Relaxed surfaces of Mg8Se7S (F-43m)

Miller indices refer to the conventional cell with roughly a = 11.8 Å. A slab's termination, or an adsorbate's site, needn't be the most stable one. Unless it was free, the lattice is the bulk crystal's, which may come from another functional.

A (110) slab (24 Mg, 3 S and 21 Se atoms), relaxed in r2SCAN with the first 16 atoms held:
48
Lattice="8.3591 0 0 0 11.8215 0 0 0 24.8266" pbc="T T F"
Se 0 0.009 11.34
S 4.18 0 11.34
Mg 2.147 1.437 11.34
Mg 6.212 1.437 11.34
Se 0 5.902 11.34
Se 4.18 5.911 11.34
Mg 2.086 7.391 11.34
Mg 6.273 7.391 11.34
Se 2.084 2.955 13.423
Se 6.275 2.955 13.423
Mg 4.18 4.43 13.433
Se 2.096 8.866 13.435
Se 6.263 8.866 13.435
Mg 0 10.341 13.425
Mg 4.18 10.385 13.372
Mg 0 4.474 13.487
Se 4.18 5.827 7.013
Se 0 11.713 6.988
Se 4.18 11.708 7.047
S 0 5.892 7.225
Mg 2.086 1.127 7.521
Mg 6.273 1.127 7.521
Mg 2.059 7.019 7.573
Mg 6.3 7.019 7.573
Mg 0 4.461 9.176
Mg 4.18 4.464 9.167
Mg 0 10.382 9.169
Se 2.094 2.96 9.255
Se 6.265 2.96 9.255
Se 2.101 8.904 9.263
Se 6.259 8.904 9.263
Mg 4.18 10.428 9.255
Se 0 0.02 15.526
Se 4.18 0.016 15.507
S 0 5.937 15.47
Se 4.18 5.951 15.497
Mg 2.089 1.525 15.606
Mg 6.27 1.525 15.606
Mg 2.025 7.369 15.574
Mg 6.334 7.369 15.574
Mg 4.18 4.12 17.229
Mg 0 4.193 17.154
Mg 4.18 9.918 17.163
Mg 0 9.982 17.233
Se 2.063 2.929 17.734
Se 6.296 2.929 17.734
Se 2.076 8.715 17.737
Se 6.283 8.715 17.737

A (110) slab (24 Mg, 3 S and 21 Se atoms), relaxed in r2SCAN:
48
Lattice="8.3591 0 0 0 11.8215 0 0 0 26.8708" pbc="T T F"
Se 2.13 8.885 7.025
Se 6.23 8.885 7.025
Mg 0 9.907 7.622
Mg 4.18 10.011 7.738
Se 4.18 5.824 9.042
Mg 2.102 7.253 9.047
Mg 6.257 7.253 9.047
Se 0 5.867 9.108
Se 0 0.101 9.229
S 4.18 0.064 9.357
Mg 2.147 1.313 9.722
Mg 6.212 1.313 9.722
Mg 4.18 4.689 11.238
Mg 0 4.737 11.311
Se 2.088 8.885 11.262
Se 6.271 8.885 11.262
Se 2.084 3.131 11.386
Se 6.275 3.131 11.386
Mg 0 10.325 11.389
Mg 4.18 10.323 11.411
Se 0 0.088 13.435
Se 4.18 0.101 13.435
Mg 2.086 1.62 13.435
Mg 6.273 1.62 13.435
S 0 6.031 13.435
Se 4.18 6.032 13.435
Mg 2.029 7.455 13.435
Mg 6.33 7.455 13.435
Se 2.084 3.131 15.485
Se 6.275 3.131 15.485
Mg 0 10.325 15.482
Mg 4.18 10.323 15.46
Mg 0 4.737 15.559
Mg 4.18 4.689 15.633
Se 2.088 8.885 15.609
Se 6.271 8.885 15.609
Mg 2.147 1.313 17.149
Mg 6.212 1.313 17.149
S 4.18 0.064 17.514
Se 0 0.101 17.642
Se 4.18 5.824 17.829
Se 0 5.867 17.763
Mg 2.102 7.253 17.824
Mg 6.257 7.253 17.824
Mg 4.18 10.011 19.133
Mg 0 9.907 19.249
Se 2.13 8.885 19.846
Se 6.23 8.885 19.846

A (331) slab (32 Mg, 4 S and 28 Se atoms), relaxed in r2SCAN with the first 27 atoms held:
64
Lattice="8.3591 0 0 4.1795 18.2182 0 0 0 24.2187" pbc="T T F"
Mg 2.147 2.357 9.947
Mg 6.212 2.357 9.947
Mg 8.359 11.503 9.934
S 4.18 0.959 10.277
Se 8.359 0.967 10.275
Se 6.263 10.069 10.282
Se 10.455 10.069 10.282
Mg 4.18 5.751 11.298
Mg 8.359 5.806 11.34
Mg 6.265 14.865 11.293
Mg 10.453 14.865 11.293
Se 2.084 4.313 11.627
Se 6.275 4.313 11.627
Se 4.18 13.416 11.635
Se 8.359 13.424 11.633
Mg 4.18 0.026 12.584
Mg 4.18 18.215 12.646
Mg 6.327 9.069 12.659
Mg 10.391 9.069 12.659
Se 4.18 7.679 12.987
S 8.359 7.671 12.989
Se 6.275 16.781 12.995
Se 10.443 16.781 12.995
Mg 2.094 3.359 14.005
Mg 6.265 3.359 14.005
Mg 8.359 12.463 14.01
Mg 4.18 12.518 14.052
Se 2.098 3.016 7.44
Se 6.261 3.016 7.44
Se 8.359 12.173 7.424
S 4.18 12.301 7.605
Mg 4.18 4.301 7.68
Mg 6.245 13.414 7.742
Mg 10.473 13.414 7.742
Mg 8.359 4.261 7.788
Se 4.18 6.628 8.696
Se 8.359 6.626 8.748
Se 6.293 15.765 8.721
Se 10.426 15.765 8.721
Mg 2.096 7.949 9.076
Mg 6.263 7.949 9.076
Mg 4.18 17.034 9.124
Mg 8.359 17.109 9.184
Mg 4.18 11.526 9.935
Se 4.18 1.907 14.226
Se 8.359 1.919 14.242
Se 6.26 11.031 14.222
Se 10.458 11.031 14.222
Mg 8.359 6.593 15.467
S 4.18 14.359 15.517
Mg 4.18 6.554 15.586
Mg 6.227 15.598 15.597
Mg 10.491 15.598 15.597
Se 2.076 5.197 15.656
Se 6.283 5.197 15.656
Se 8.359 14.262 15.708
Mg 4.18 0.417 16.327
Mg 8.359 0.478 16.365
Mg 6.267 9.62 16.367
Mg 10.451 9.62 16.367
Se 4.18 8.59 17.149
Se 8.359 8.57 17.098
Se 6.26 17.64 17.136
Se 10.458 17.64 17.136

A (211) slab (40 Mg, 5 S and 35 Se atoms), relaxed in r2SCAN with the first 32 atoms held:
80
Lattice="8.3591 0 0 0 20.4755 0 0 0 25.1893" pbc="T T F"
Mg 0 4.242 10.716
Mg 4.18 4.261 10.783
Se 0 6.82 10.79
Se 4.18 6.825 10.783
Mg 0 14.505 10.788
Mg 4.18 14.574 10.783
Se 0 17.068 10.776
S 4.18 17.063 10.783
Mg 2.094 0.855 11.987
Mg 6.265 0.855 11.987
Se 2.084 3.418 11.993
Se 6.275 3.418 11.993
Mg 2.032 11.067 12.023
Mg 6.327 11.067 12.023
Se 2.096 13.645 11.986
Se 6.263 13.645 11.986
Mg 4.18 17.893 13.13
Se 0 0 13.196
Mg 0 7.749 13.196
Mg 4.18 7.68 13.201
S 0 10.238 13.196
Se 4.18 10.243 13.189
Mg 0 17.911 13.196
Se 4.18 20.471 13.203
Mg 2.147 4.242 14.436
Mg 6.212 4.242 14.436
Se 2.084 6.82 14.399
Se 6.275 6.82 14.399
Mg 2.086 14.505 14.4
Mg 6.273 14.505 14.4
Se 2.096 17.068 14.406
Se 6.263 17.068 14.406
Se 1.864 6.766 7.04
Se 5.844 6.964 7.094
Se 2.161 17.262 7.076
Se 6.306 17.258 7.077
Mg 7.92 5.822 7.331
Mg 4.249 15.879 7.33
Mg 0.07 15.939 7.412
Mg 2.487 4.5 7.71
S 0.27 3.542 8.341
Se 4.585 3.432 8.365
Se 3.668 13.739 8.423
Se 7.856 13.74 8.396
Mg 8.338 1.224 8.781
Mg 0.148 11.426 8.759
Mg 4.339 11.431 8.837
Mg 4.165 1.09 8.851
Mg 2.098 7.601 9.427
Mg 6.211 7.636 9.411
Se 2.2 10.211 9.548
Mg 2.162 17.83 9.529
Mg 6.214 17.827 9.529
Se 2.036 20.453 9.542
Se 6.413 10.244 9.589
Se 6.302 20.443 9.551
S 4.18 3.733 15.593
Mg 0.006 11.168 15.572
Mg 0 1.012 15.681
Mg 4.179 1.121 15.692
Se 0.001 3.685 15.659
Mg 4.184 11.219 15.661
Se -0.001 13.909 15.7
Se 4.179 13.924 15.694
Mg 0.003 6.134 16.169
Mg 4.179 6.077 16.192
Mg 0 16.354 16.205
Mg 4.179 16.374 16.191
Se 2.075 10.835 16.911
Se 6.294 10.834 16.908
Se 2.098 0.705 16.972
Se 6.262 0.705 16.972
Mg 2.073 18.856 17.743
Mg 6.286 18.856 17.743
Mg 2.092 8.551 17.785
Mg 6.271 8.55 17.784
S 0 17.694 18.085
Se 4.182 7.245 18.324
Se 0.002 7.258 18.329
Se 4.18 17.577 18.306

A (210) slab (32 Mg, 4 S and 28 Se atoms), relaxed in r2SCAN with the first 28 atoms held:
64
Lattice="11.8215 0 0 -5.9108 13.2169 0 0 0 24.913" pbc="T T F"
Se 2.955 2.647 10.475
Se 8.866 2.64 10.49
Se -0.009 9.252 10.482
Se 5.919 9.252 10.482
Mg 7.348 0.643 11.089
Mg 1.48 0.662 11.147
Mg 4.43 7.273 11.142
Mg -1.437 7.215 11.162
S 0 5.287 11.804
Se 5.911 5.287 11.804
Se -2.955 11.888 11.8
Se 2.955 11.903 11.808
Mg -1.437 3.359 12.447
Mg 4.43 3.301 12.466
Mg 1.48 9.911 12.461
Mg 7.348 9.931 12.52
Se -0.009 1.322 13.126
Se 5.919 1.322 13.126
Se -2.955 7.934 13.118
Se 2.955 7.926 13.134
Mg 1.437 5.929 13.732
Mg 7.391 5.949 13.79
Mg 4.474 12.501 13.805
Mg -1.48 12.56 13.785
Se 8.866 3.957 14.444
Se 0 10.574 14.448
S 5.911 10.574 14.448
Se 2.955 3.973 14.451
Se -2.23 10.534 7.615
Se 2.71 10.536 7.634
Se 5.667 3.788 7.661
Se 0.637 3.888 7.668
Mg 0.295 11.204 7.698
Mg 3.206 4.342 7.796
Mg -0.887 2.177 8.842
Mg 1.796 8.601 8.842
Mg 4.815 1.877 8.934
Mg -3.771 8.834 8.864
Se -2.842 6.544 9.117
Se -5.801 13.145 9.102
Se 3.017 6.495 9.179
S 0.036 13.068 9.271
Mg 7.306 4.689 9.651
Mg 4.358 11.308 9.663
Mg 1.3 4.721 9.934
Mg -1.552 11.292 9.899
Mg 7.355 1.817 15.02
Mg 4.445 8.55 14.994
Mg 1.339 1.977 15.268
Mg -1.615 8.58 15.258
Se 3.057 0.18 15.788
Se 5.915 6.547 15.796
Se 0.156 6.833 15.759
Se 3.016 13.159 15.83
Mg -4.116 11.311 15.95
Mg -1.054 4.74 15.994
Mg 5.045 4.172 16.099
Mg 2.02 10.843 16.125
S 6.69 2.722 17.13
Mg 9.135 2.154 17.164
Se -3.215 9.381 17.236
Se -0.261 2.772 17.269
Mg 6.237 8.614 17.269
Se 3.711 9.326 17.283
